Relaxed point defects in PtSiS (Pbca)

Each is one defect in a periodic cell, named by the atoms that it adds and removes. Nearby atoms may have rearranged, and its site needn't be the most stable one. Unless it was free, the lattice is the bulk crystal's, which may come from another functional.

One interstitial S atom (Pt32S33Si32, charge +2), loosely relaxed in r2SCAN+rVV10:
97
Lattice="0 11.6229 0 0 0 -11.7484 -11.5762 5.8114 0" pbc="T T T"
Si -0.655 1.062 -10.915
Si -2.257 3.939 -10.916
Si -6.508 6.839 -10.86
Si -0.659 6.896 -10.887
Si -8.058 9.785 -10.914
Si -2.267 9.779 -10.92
Si -6.456 12.676 -10.926
Si -8.074 15.575 -10.918
Pt -2.836 1.738 -10.281
Pt -5.897 4.627 -10.286
Pt -0.093 4.671 -10.293
Pt -8.649 7.573 -10.273
Pt -5.872 10.471 -10.293
Pt -0.087 10.472 -10.297
Pt -8.624 13.367 -10.287
Pt -2.864 7.629 -10.076
S -9.355 5.23 -9.661
S -10.94 8.154 -9.663
S -9.356 11.045 -9.662
S -3.566 11.048 -9.668
S -5.152 13.94 -9.671
S -10.914 13.969 -9.674
S -3.571 5.127 -9.558
S -5.206 8.164 -9.605
S -2.238 2.309 -7.909
S -6.455 5.221 -7.921
S -0.658 5.224 -7.916
S -8.056 8.143 -7.894
S -2.208 8.173 -7.897
S -6.46 11.046 -7.929
S -0.66 11.04 -7.923
S -8.026 13.955 -7.917
Pt -2.971 4.617 -7.297
Pt -8.757 4.66 -7.292
Pt -11.513 7.554 -7.283
Pt -5.753 7.565 -7.304
Pt -8.764 10.468 -7.291
Pt -2.973 10.472 -7.3
Pt -11.479 13.376 -7.318
Pt -5.725 13.366 -7.299
Si -5.151 3.946 -6.67
Si -9.345 6.859 -6.65
Si -3.573 6.851 -6.747
Si -10.933 9.768 -6.662
Si -5.163 9.78 -6.679
Si -9.317 12.679 -6.668
Si -3.553 12.677 -6.664
Si -10.923 15.589 -6.676
Si -8.041 4.748 -5.052
Si -2.226 4.696 -5.086
Si -6.459 7.668 -5.062
Si -0.594 7.653 -5.094
Si -8.051 10.562 -5.052
Si -2.199 10.592 -5.083
Si -6.438 13.453 -5.06
Si -0.637 1.84 -5.042
Pt -2.783 6.941 -4.57
Pt -5.867 4.043 -4.428
Pt -0.063 4.048 -4.416
Pt -8.613 6.959 -4.412
Pt -5.876 9.876 -4.432
Pt -0.058 9.868 -4.431
Pt -8.608 12.773 -4.427
Pt -2.82 12.766 -4.423
S -3.572 9.304 -3.885
S -3.553 3.464 -3.813
S -10.917 6.383 -3.785
S -5.131 6.378 -3.844
S -9.337 9.286 -3.791
S -10.894 12.2 -3.806
S -5.137 12.197 -3.8
S -9.342 15.099 -3.802
S -2.082 6.277 -2.357
S -6.497 3.44 -2.083
S -0.63 9.317 -2.061
S -0.655 3.469 -2.034
S -8.028 6.39 -2.021
S -6.449 9.315 -2.04
S -8.045 12.198 -2.044
S -2.232 12.231 -2.028
Si -3.455 7.795 -1.772
Pt -5.78 6.954 -1.459
Pt -2.911 9.963 -1.456
Pt -2.983 3.987 -1.44
Pt -11.498 6.965 -1.407
Pt -8.763 9.876 -1.411
Pt -11.509 12.787 -1.411
Pt -5.731 12.767 -1.418
Pt -8.767 15.669 -1.417
Si -3.563 1.817 -0.763
Si -5.191 4.615 -0.793
Si -9.34 7.678 -0.768
Si -10.941 10.567 -0.779
Si -5.134 10.574 -0.783
Si -9.335 13.46 -0.773
Si -10.926 16.384 -0.777
S -3.835 6.657 -0.088

One interstitial S atom (Pt32S33Si32, charge +4), loosely relaxed in r2SCAN+rVV10:
97
Lattice="0 11.6229 0 0 0 -11.7484 -11.5762 5.8114 0" pbc="T T T"
Si -0.504 7.971 -11.195
Si -0.694 1.015 -10.985
Si -2.295 3.836 -10.968
Si -6.47 6.853 -10.992
Si -2.409 9.919 -10.988
Si -6.42 12.683 -10.968
Si -8.038 15.571 -10.981
Si -8.048 9.782 -10.948
Pt -2.962 7.652 -10.379
Pt -2.854 1.685 -10.307
Pt -0.063 4.456 -10.318
Pt -5.879 4.658 -10.315
Pt -8.619 7.555 -10.337
Pt -0.108 10.337 -10.342
Pt -5.877 10.471 -10.326
Pt -8.588 13.357 -10.323
S -1.184 6.312 -9.84
S -10.919 8.089 -9.751
S -3.575 5.129 -9.663
S -9.361 5.205 -9.724
S -5.155 8.151 -9.744
S -9.352 11.003 -9.665
S -5.138 13.948 -9.691
S -3.601 11.056 -9.625
S -10.747 14.013 -9.51
S -8.019 8.118 -7.953
S -0.661 11.029 -7.96
S -2.236 2.316 -7.918
S -6.439 5.224 -7.938
S -6.446 11.026 -7.94
S -8.024 13.926 -7.921
S -2.251 8.189 -7.808
S -0.597 5.153 -7.646
Pt -8.755 4.635 -7.322
Pt -11.499 7.533 -7.297
Pt -5.711 7.546 -7.311
Pt -8.733 10.428 -7.281
Pt -2.977 10.471 -7.275
Pt -5.72 13.359 -7.307
Pt -2.957 4.631 -7.248
Pt -11.5 13.345 -7.197
Si -5.149 3.945 -6.678
Si -9.317 6.841 -6.691
Si -5.154 9.765 -6.671
Si -3.548 12.686 -6.664
Si -10.929 15.59 -6.67
Si -3.548 6.846 -6.638
Si -10.844 9.667 -6.563
Si -9.304 12.646 -6.646
Si -8.031 4.745 -5.082
Si -6.441 7.656 -5.072
Si -2.251 10.58 -5.05
Si -6.433 13.459 -5.067
Si -0.656 1.837 -5.049
Si -2.241 4.737 -4.999
Si -0.664 7.657 -4.976
Si -8.025 10.551 -5.047
Pt -8.61 6.952 -4.453
Pt -5.869 4.049 -4.442
Pt -0.058 4.021 -4.364
Pt -2.833 6.949 -4.392
Pt -5.862 9.858 -4.433
Pt -0.073 9.884 -4.437
Pt -8.6 12.761 -4.418
Pt -2.83 12.78 -4.425
S -3.571 3.472 -3.788
S -10.917 6.385 -3.817
S -5.148 6.373 -3.829
S -9.328 9.27 -3.796
S -3.558 9.288 -3.815
S -5.137 12.188 -3.817
S -9.338 15.093 -3.836
S -10.914 12.174 -3.75
S -6.456 3.461 -2.078
S -8.046 6.376 -2.089
S -6.47 9.273 -2.073
S -0.668 9.334 -2.12
S -8.02 12.171 -2.075
S -2.255 12.204 -2.074
S -0.667 3.477 -2.011
S -2.241 6.388 -2.002
Pt -5.763 6.947 -1.477
Pt -3.001 9.894 -1.477
Pt -5.734 12.766 -1.46
Pt -11.477 12.863 -1.46
Pt -8.735 15.679 -1.472
Pt -2.977 4.039 -1.425
Pt -11.521 6.957 -1.443
Pt -8.762 9.864 -1.442
Si -3.626 7.676 -0.914
Si -10.896 16.396 -0.883
Si -3.57 1.82 -0.819
Si -5.168 4.736 -0.829
Si -9.331 7.646 -0.831
Si -10.919 10.597 -0.832
Si -5.189 10.561 -0.833
Si -9.258 13.471 -0.842

One interstitial S atom (Pt32S33Si32, charge -2), loosely relaxed in r2SCAN+rVV10:
97
Lattice="0 11.6229 0 0 0 -11.7484 -11.5762 5.8114 0" pbc="T T T"
S -2.775 5.93 -11.594
Si -6.39 6.837 -10.953
Si -0.69 6.854 -10.981
Si -2.243 9.976 -10.987
Si -0.635 1.094 -10.938
Si -8.04 9.757 -10.944
Si -6.459 12.639 -10.944
Si -8.042 15.574 -10.948
Si -2.255 3.917 -10.817
Pt -2.818 1.71 -10.283
Pt -5.877 4.607 -10.293
Pt -0.041 4.641 -10.261
Pt -8.585 7.544 -10.318
Pt -2.74 7.875 -10.321
Pt -5.874 10.436 -10.323
Pt -0.055 10.534 -10.332
Pt -8.621 13.361 -10.321
S -9.309 5.22 -9.675
S -10.902 8.127 -9.663
S -5.115 8.116 -9.699
S -9.32 11.034 -9.678
S -3.59 11.072 -9.654
S -5.171 13.887 -9.693
S -10.909 13.958 -9.715
S -3.66 4.91 -9.374
S -2.234 8.138 -7.97
S -2.22 2.287 -7.902
S -6.453 5.205 -7.918
S -0.66 5.212 -7.919
S -8.031 8.133 -7.937
S -6.445 11.019 -7.936
S -0.655 11.037 -7.944
S -8.027 13.943 -7.934
Pt -8.753 4.652 -7.302
Pt -11.496 7.549 -7.287
Pt -5.724 7.543 -7.347
Pt -8.756 10.461 -7.302
Pt -2.966 10.452 -7.31
Pt -11.492 13.374 -7.337
Pt -5.722 13.352 -7.308
Pt -2.981 4.573 -7.201
Si -5.153 3.933 -6.658
Si -9.32 6.865 -6.679
Si -3.544 6.855 -6.734
Si -5.138 9.747 -6.704
Si -10.935 9.775 -6.66
Si -9.33 12.677 -6.692
Si -3.543 12.66 -6.678
Si -10.932 15.584 -6.698
Si -8.031 4.749 -5.064
Si -6.416 7.65 -5.093
Si -0.631 7.681 -5.104
Si -8.029 10.559 -5.069
Si -2.234 10.587 -5.081
Si -6.425 13.467 -5.063
Si -0.635 1.867 -5.049
Si -2.225 4.766 -5.022
Pt -2.795 7.031 -4.53
Pt -5.852 9.872 -4.461
Pt -0.059 9.888 -4.452
Pt -8.604 12.774 -4.452
Pt -5.864 4.057 -4.43
Pt -0.053 4.07 -4.403
Pt -8.593 6.965 -4.443
Pt -2.813 12.798 -4.448
S -3.545 9.329 -3.851
S -3.547 3.489 -3.824
S -10.909 6.408 -3.809
S -5.108 6.405 -3.841
S -9.316 9.294 -3.81
S -10.909 12.224 -3.836
S -5.126 12.208 -3.813
S -9.334 15.107 -3.822
S -2.192 6.57 -2.327
S -8.016 6.389 -2.067
S -6.448 9.294 -2.071
S -0.632 9.346 -2.072
S -8.04 12.213 -2.072
S -2.208 12.251 -2.083
S -6.453 3.476 -2.049
S -0.655 3.504 -2.038
Pt -5.707 6.964 -1.467
Pt -2.98 9.954 -1.491
Pt -11.492 12.804 -1.472
Pt -2.989 3.876 -1.418
Pt -11.48 7.003 -1.431
Pt -8.758 9.879 -1.433
Pt -5.731 12.752 -1.43
Pt -8.751 15.687 -1.438
Si -3.524 7.741 -0.928
Si -5.119 4.731 -0.782
Si -9.304 7.664 -0.804
Si -10.947 10.59 -0.776
Si -5.147 10.557 -0.814
Si -3.552 13.38 -0.772
Si -9.334 13.476 -0.808
Si -10.916 16.41 -0.816

One interstitial S atom (Pt32S33Si32, charge +1, atomic moments summing to 0.8 μB), loosely relaxed in r2SCAN+rVV10:
97
Lattice="0 11.6229 0 0 0 -11.7484 -11.5762 5.8114 0" pbc="T T T"
S -3.83 6.707 -11.684
Si -6.429 6.865 -10.967
Si -0.651 1.057 -10.912
Si -2.252 3.94 -10.912
Si -0.623 6.886 -10.866
Si -8.045 9.777 -10.931
Si -2.245 9.753 -10.91
Si -6.443 12.676 -10.932
Si -8.054 15.579 -10.935
Pt -2.831 1.734 -10.285
Pt -5.885 4.643 -10.313
Pt -0.077 4.659 -10.286
Pt -8.61 7.564 -10.305
Pt -5.866 10.467 -10.303
Pt -0.072 10.47 -10.295
Pt -8.606 13.371 -10.288
Pt -2.743 7.604 -10.001
S -9.332 5.231 -9.676
S -10.919 8.139 -9.668
S -9.34 11.037 -9.669
S -3.552 11.035 -9.673
S -5.143 13.945 -9.681
S -10.886 13.967 -9.654
S -5.183 8.172 -9.604
S -3.553 5.113 -9.532
S -2.234 2.311 -7.907
S -6.449 5.222 -7.936
S -0.65 5.224 -7.904
S -8.046 8.137 -7.923
S -6.452 11.045 -7.937
S -0.652 11.04 -7.918
S -8.019 13.951 -7.917
S -2.184 8.196 -7.808
Pt -2.965 4.618 -7.278
Pt -8.755 4.657 -7.302
Pt -11.511 7.555 -7.29
Pt -5.748 7.568 -7.324
Pt -8.757 10.461 -7.299
Pt -2.967 10.482 -7.285
Pt -11.471 13.372 -7.284
Pt -5.722 13.367 -7.305
Si -5.154 3.949 -6.676
Si -9.339 6.862 -6.673
Si -3.569 6.856 -6.72
Si -10.929 9.766 -6.659
Si -5.158 9.78 -6.686
Si -9.309 12.672 -6.668
Si -3.553 12.684 -6.664
Si -10.918 15.59 -6.665
Si -8.052 4.741 -5.061
Si -2.236 4.706 -5.062
Si -0.613 7.647 -5.062
Si -6.48 7.667 -5.096
Si -8.054 10.556 -5.06
Si -2.215 10.593 -5.065
Si -6.439 13.449 -5.063
Si -0.648 1.844 -5.047
Pt -2.806 6.938 -4.531
Pt -5.878 4.039 -4.439
Pt -0.067 4.049 -4.411
Pt -8.635 6.953 -4.432
Pt -5.882 9.871 -4.444
Pt -0.067 9.868 -4.421
Pt -8.61 12.763 -4.425
Pt -2.828 12.774 -4.419
S -5.168 6.361 -3.913
S -3.573 9.302 -3.874
S -3.565 3.468 -3.801
S -10.936 6.384 -3.792
S -9.344 9.281 -3.801
S -10.905 12.195 -3.787
S -5.141 12.191 -3.805
S -9.348 15.089 -3.808
S -2.138 6.321 -2.285
S -6.488 3.439 -2.078
S -8.102 6.368 -2.059
S -6.47 9.313 -2.076
S -0.662 3.476 -2.033
S -0.645 9.31 -2.048
S -8.048 12.195 -2.045
S -2.245 12.226 -2.025
Si -3.581 7.78 -1.658
Pt -5.834 6.956 -1.63
Pt -2.927 9.937 -1.45
Pt -2.986 4.013 -1.434
Pt -11.516 6.968 -1.407
Pt -8.769 9.872 -1.424
Pt -11.515 12.785 -1.395
Pt -5.731 12.764 -1.425
Pt -8.774 15.667 -1.426
Si -3.566 1.836 -0.768
Si -5.188 4.713 -0.837
Si -9.348 7.669 -0.784
Si -10.942 10.563 -0.777
Si -5.142 10.564 -0.795
Si -9.332 13.46 -0.773
Si -10.932 16.384 -0.781

Pt in place of one Si atom (Pt33S32Si31, charge +2), relaxed in r2SCAN+rVV10:
96
Lattice="0 11.6229 0 0 0 -11.7484 -11.5762 5.8114 0" pbc="T T T"
Si -0.663 1.041 -10.964
Si -2.235 3.968 -10.963
Si -0.628 6.877 -10.959
Si -2.246 9.786 -10.956
Si -6.466 12.674 -10.976
Pt -6.392 6.978 -10.873
Si -8.095 9.824 -10.931
Si -8.048 15.568 -10.944
Pt -5.808 4.567 -10.352
Pt -2.83 1.764 -10.329
Pt -0.07 4.669 -10.323
Pt -8.755 7.631 -10.259
Pt -2.817 7.566 -10.333
Pt -5.874 10.466 -10.311
Pt -0.075 10.47 -10.317
Pt -8.624 13.371 -10.313
S -9.331 5.22 -9.675
S -3.524 5.21 -9.688
S -10.956 8.156 -9.696
S -3.558 11.049 -9.698
S -9.358 11.072 -9.666
S -10.927 13.962 -9.697
S -5.154 13.983 -9.747
S -5.109 8.202 -9.612
S -2.239 2.334 -7.943
S -6.444 5.231 -7.925
S -0.652 5.232 -7.939
S -2.243 8.141 -7.942
S -8.048 8.16 -7.883
S -0.657 11.043 -7.94
S -6.446 11.053 -7.931
S -8.032 13.965 -7.929
Pt -8.755 4.66 -7.299
Pt -2.961 4.656 -7.311
Pt -11.506 7.561 -7.307
Pt -5.716 7.559 -7.278
Pt -8.759 10.48 -7.295
Pt -2.972 10.471 -7.314
Pt -11.505 13.376 -7.318
Pt -5.721 13.388 -7.317
Si -5.139 3.971 -6.681
Si -9.339 6.861 -6.664
Si -3.527 6.865 -6.679
Si -10.935 9.779 -6.679
Si -5.145 9.79 -6.664
Si -9.331 12.692 -6.681
Si -3.541 12.685 -6.692
Si -10.934 15.587 -6.685
Si -0.646 1.851 -5.065
Si -2.238 4.748 -5.072
Si -8.038 4.753 -5.054
Si -0.637 7.66 -5.076
Si -8.037 10.571 -5.056
Si -2.242 10.563 -5.076
Si -6.436 13.471 -5.072
Si -6.447 7.679 -5.031
Pt -2.82 12.771 -4.453
Pt -5.857 4.057 -4.428
Pt -0.067 4.059 -4.437
Pt -8.615 6.964 -4.419
Pt -2.812 6.961 -4.437
Pt -5.857 9.88 -4.424
Pt -0.071 9.868 -4.442
Pt -8.609 12.782 -4.441
S -3.543 3.473 -3.829
S -10.921 6.386 -3.817
S -5.123 6.382 -3.788
S -9.336 9.293 -3.812
S -3.545 9.293 -3.822
S -10.915 12.201 -3.821
S -5.131 12.202 -3.826
S -9.342 15.103 -3.81
S -6.455 3.45 -2.079
S -0.642 3.468 -2.067
S -2.207 6.37 -2.09
S -0.653 9.284 -2.068
S -8.028 12.191 -2.07
S -2.239 12.19 -2.079
S -8.043 6.386 -2.014
S -6.432 9.268 -2.048
Pt -2.941 4.035 -1.461
Pt -5.654 6.923 -1.535
Pt -2.953 9.868 -1.451
Pt -11.494 12.769 -1.452
Pt -5.719 12.757 -1.454
Pt -11.515 6.953 -1.447
Pt -8.754 9.867 -1.436
Pt -8.753 15.672 -1.439
Si -5.109 4.683 -0.866
Si -3.477 7.648 -0.858
Si -3.535 1.827 -0.831
Si -9.369 7.677 -0.802
Si -10.929 10.565 -0.819
Si -5.129 10.555 -0.812
Si -9.326 13.46 -0.816
Si -10.933 16.364 -0.814

Pt in place of one Si atom (Pt33S32Si31, charge -2, atomic moments summing to 1.6 μB), loosely relaxed in r2SCAN+rVV10:
96
Lattice="0 11.6229 0 0 0 -11.7484 -11.5762 5.8114 0" pbc="T T T"
Si -0.637 6.889 -10.953
Pt -6.562 6.993 -11.03
Si -0.676 1.064 -10.94
Si -2.258 3.976 -10.949
Si -8.044 9.734 -10.92
Si -2.255 9.786 -10.945
Si -6.441 12.686 -10.942
Si -7.997 15.633 -10.945
Pt -2.845 1.756 -10.321
Pt -5.8 4.559 -10.347
Pt -0.086 4.68 -10.318
Pt -2.811 7.581 -10.331
Pt -5.87 10.481 -10.314
Pt -0.076 10.483 -10.313
Pt -8.607 13.404 -10.316
Pt -8.849 7.675 -10.176
S -9.34 5.247 -9.677
S -3.54 5.242 -9.699
S -5.125 8.157 -9.686
S -9.338 11.072 -9.691
S -3.55 11.054 -9.689
S -5.141 13.942 -9.679
S -10.914 13.974 -9.697
S -11.066 8.179 -9.639
S -6.44 5.247 -7.967
S -2.263 2.34 -7.921
S -0.656 5.254 -7.936
S -8.056 8.172 -7.901
S -2.231 8.161 -7.945
S -6.454 11.053 -7.941
S -0.657 11.057 -7.932
S -8.026 13.977 -7.933
Pt -8.755 4.687 -7.307
Pt -2.973 4.676 -7.324
Pt -11.533 7.579 -7.286
Pt -5.717 7.59 -7.333
Pt -8.764 10.488 -7.301
Pt -2.97 10.486 -7.311
Pt -11.496 13.399 -7.315
Pt -5.723 13.38 -7.309
Si -5.16 3.988 -6.706
Si -9.341 6.894 -6.661
Si -3.547 6.893 -6.715
Si -10.94 9.795 -6.681
Si -5.15 9.787 -6.696
Si -9.322 12.701 -6.688
Si -3.555 12.691 -6.676
Si -10.926 15.609 -6.684
Si -8.031 4.769 -5.067
Si -2.243 4.76 -5.085
Si -6.439 7.661 -5.098
Si -0.632 7.677 -5.075
Si -8.034 10.569 -5.064
Si -2.247 10.576 -5.069
Si -6.429 13.476 -5.065
Si -0.642 1.853 -5.043
Pt -5.856 4.062 -4.462
Pt -2.805 6.975 -4.476
Pt -0.068 4.072 -4.436
Pt -8.608 6.972 -4.422
Pt -5.86 9.877 -4.447
Pt -0.065 9.889 -4.44
Pt -8.601 12.783 -4.444
Pt -2.823 12.786 -4.437
S -5.111 6.38 -3.919
S -3.545 3.496 -3.828
S -10.915 6.407 -3.791
S -9.332 9.302 -3.813
S -3.542 9.3 -3.829
S -10.91 12.22 -3.825
S -5.132 12.21 -3.816
S -9.329 15.114 -3.825
S -6.431 3.496 -2.065
S -0.628 3.494 -2.056
S -2.191 6.402 -2.08
S -6.426 9.29 -2.084
S -0.643 9.314 -2.055
S -8.019 12.217 -2.061
S -2.24 12.227 -2.063
S -8.009 6.424 -2.031
Pt -5.564 6.934 -1.649
Pt -2.952 4.064 -1.448
Pt -11.489 6.983 -1.418
Pt -8.738 9.877 -1.425
Pt -2.958 9.883 -1.44
Pt -11.473 12.789 -1.442
Pt -5.713 12.784 -1.436
Pt -8.742 15.705 -1.438
Si -3.544 1.866 -0.814
Si -5.122 4.8 -0.814
Si -3.518 7.654 -0.837
Si -10.908 10.578 -0.8
Si -5.146 10.558 -0.809
Si -9.305 13.497 -0.808
Si -10.913 16.398 -0.8
Si -9.307 7.679 -0.727

Pt in place of one Si atom (Pt33S32Si31, charge -4), loosely relaxed in r2SCAN+rVV10:
96
Lattice="0 11.6229 0 0 0 -11.7484 -11.5762 5.8114 0" pbc="T T T"
Pt -6.03 7.75 -11.077
Si -7.979 4.035 -10.968
Si -7.906 9.61 -11.001
Si -0.659 1.06 -10.932
Si -2.267 3.981 -10.946
Si -0.638 6.86 -10.944
Si -2.252 9.76 -10.925
Si -6.412 12.744 -10.949
Pt -5.849 4.739 -10.373
Pt -5.867 10.572 -10.352
Pt -2.83 1.756 -10.332
Pt -0.061 4.651 -10.326
Pt -8.705 7.579 -10.264
Pt -2.761 7.551 -10.272
Pt -0.068 10.469 -10.316
Pt -8.588 13.409 -10.338
S -9.328 5.224 -9.697
S -3.551 5.261 -9.702
S -10.987 8.13 -9.657
S -9.284 11.009 -9.744
S -3.516 11.078 -9.693
S -10.903 13.943 -9.693
S -5.116 13.96 -9.67
S -4.837 8.348 -9.271
S -6.448 5.245 -8.009
S -6.443 11.035 -7.952
S -8.016 13.95 -7.953
S -2.254 2.334 -7.93
S -0.644 5.235 -7.94
S -8.019 8.12 -7.943
S -0.646 11.035 -7.929
S -2.174 8.157 -7.835
Pt -8.756 4.666 -7.323
Pt -2.971 4.673 -7.321
Pt -11.522 7.562 -7.304
Pt -8.75 10.456 -7.334
Pt -2.958 10.482 -7.287
Pt -11.482 13.37 -7.278
Pt -5.717 13.364 -7.324
Pt -5.708 7.546 -7.237
Si -5.17 3.983 -6.737
Si -9.327 6.882 -6.69
Si -3.527 6.876 -6.655
Si -10.929 9.774 -6.698
Si -5.144 9.774 -6.693
Si -9.306 12.666 -6.71
Si -3.553 12.686 -6.689
Si -10.92 15.587 -6.675
Si -0.661 1.842 -5.065
Si -8.052 4.75 -5.085
Si -2.26 4.751 -5.071
Si -6.475 7.628 -5.062
Si -8.047 10.542 -5.091
Si -6.44 13.456 -5.088
Si -0.652 7.655 -5.045
Si -2.266 10.56 -5.048
Pt -5.878 4.045 -4.489
Pt -0.082 4.056 -4.451
Pt -5.885 9.866 -4.454
Pt -8.611 12.754 -4.46
Pt -8.652 6.946 -4.432
Pt -2.819 6.95 -4.418
Pt -0.084 9.872 -4.434
Pt -2.838 12.779 -4.442
S -5.137 6.334 -3.916
S -3.568 3.485 -3.832
S -10.956 6.393 -3.806
S -9.357 9.285 -3.842
S -3.566 9.286 -3.806
S -10.928 12.197 -3.809
S -5.146 12.201 -3.828
S -9.346 15.088 -3.846
S -6.461 3.489 -2.093
S -0.662 3.5 -2.055
S -8.089 6.395 -2.077
S -6.463 9.301 -2.144
S -8.034 12.207 -2.071
S -2.259 12.227 -2.064
S -2.304 6.455 -1.977
S -0.675 9.3 -2.041
Pt -5.741 6.926 -1.74
Pt -8.753 9.859 -1.457
Pt -5.715 12.789 -1.458
Pt -8.775 15.693 -1.455
Pt -2.992 4.098 -1.441
Pt -11.511 6.977 -1.42
Pt -3.006 9.871 -1.415
Pt -11.507 12.774 -1.428
Si -3.557 1.886 -0.82
Si -5.202 4.844 -0.833
Si -9.313 7.655 -0.753
Si -10.913 10.565 -0.808
Si -5.175 10.55 -0.819
Si -9.321 13.484 -0.817
Si -10.936 16.388 -0.804
Si -3.809 7.733 -0.665

Pt in place of one Si atom (Pt33S32Si31, charge +1, atomic moments summing to 0.8 μB), loosely relaxed in r2SCAN+rVV10:
96
Lattice="0 11.6229 0 0 0 -11.7484 -11.5762 5.8114 0" pbc="T T T"
Si -0.653 1.045 -10.961
Si -2.24 3.968 -10.965
Si -0.646 6.874 -10.956
Si -6.464 12.688 -10.973
Si -8.041 15.574 -10.96
Pt -6.323 6.99 -10.858
Si -8.075 9.821 -10.925
Si -2.253 9.786 -10.949
Pt -5.816 4.543 -10.375
Pt -2.822 1.763 -10.325
Pt -0.071 4.665 -10.323
Pt -8.717 7.635 -10.259
Pt -2.834 7.57 -10.324
Pt -5.877 10.498 -10.303
Pt -0.074 10.469 -10.319
Pt -8.627 13.377 -10.317
S -9.324 5.221 -9.686
S -3.536 5.213 -9.698
S -10.934 8.148 -9.698
S -9.356 11.068 -9.666
S -3.551 11.065 -9.693
S -10.933 13.958 -9.699
S -5.149 13.969 -9.731
S -5.089 8.267 -9.544
S -2.237 2.337 -7.941
S -6.442 5.233 -7.945
S -0.653 5.232 -7.939
S -2.24 8.144 -7.937
S -8.041 8.161 -7.883
S -0.655 11.043 -7.942
S -6.448 11.056 -7.922
S -8.032 13.964 -7.934
Pt -8.752 4.661 -7.307
Pt -2.965 4.661 -7.317
Pt -11.502 7.562 -7.311
Pt -5.719 7.569 -7.264
Pt -8.759 10.479 -7.292
Pt -2.972 10.475 -7.313
Pt -11.505 13.378 -7.317
Pt -5.72 13.385 -7.32
Si -5.146 3.975 -6.694
Si -9.333 6.864 -6.664
Si -3.533 6.869 -6.678
Si -10.935 9.779 -6.68
Si -5.145 9.792 -6.658
Si -9.33 12.692 -6.683
Si -3.541 12.688 -6.691
Si -10.932 15.589 -6.688
Si -0.647 1.848 -5.069
Si -2.241 4.748 -5.077
Si -8.037 4.753 -5.065
Si -0.638 7.658 -5.075
Si -8.038 10.565 -5.053
Si -2.247 10.56 -5.073
Si -6.435 13.468 -5.076
Si -6.45 7.666 -5.03
Pt -2.821 12.771 -4.451
Pt -5.859 4.053 -4.446
Pt -0.07 4.056 -4.438
Pt -8.62 6.958 -4.419
Pt -2.811 6.959 -4.44
Pt -5.861 9.875 -4.418
Pt -0.073 9.868 -4.444
Pt -8.609 12.777 -4.443
S -3.546 3.473 -3.834
S -10.927 6.386 -3.817
S -5.122 6.38 -3.807
S -9.339 9.289 -3.807
S -3.549 9.289 -3.819
S -10.917 12.2 -3.82
S -5.132 12.201 -3.824
S -9.344 15.1 -3.822
S -6.46 3.443 -2.093
S -0.642 3.469 -2.065
S -2.216 6.373 -2.081
S -0.659 9.284 -2.066
S -8.029 12.192 -2.069
S -2.238 12.19 -2.073
S -8.045 6.381 -2.035
S -6.438 9.263 -2.041
Pt -2.949 4.034 -1.465
Pt -5.671 6.882 -1.55
Pt -5.718 12.758 -1.452
Pt -8.758 15.67 -1.451
Pt -11.506 6.955 -1.444
Pt -8.749 9.867 -1.432
Pt -2.964 9.861 -1.443
Pt -11.499 12.768 -1.448
Si -5.125 4.681 -0.868
Si -3.536 1.83 -0.826
Si -3.514 7.637 -0.849
Si -9.347 7.669 -0.794
Si -10.927 10.563 -0.816
Si -5.14 10.553 -0.804
Si -9.329 13.462 -0.817
Si -10.932 16.364 -0.815
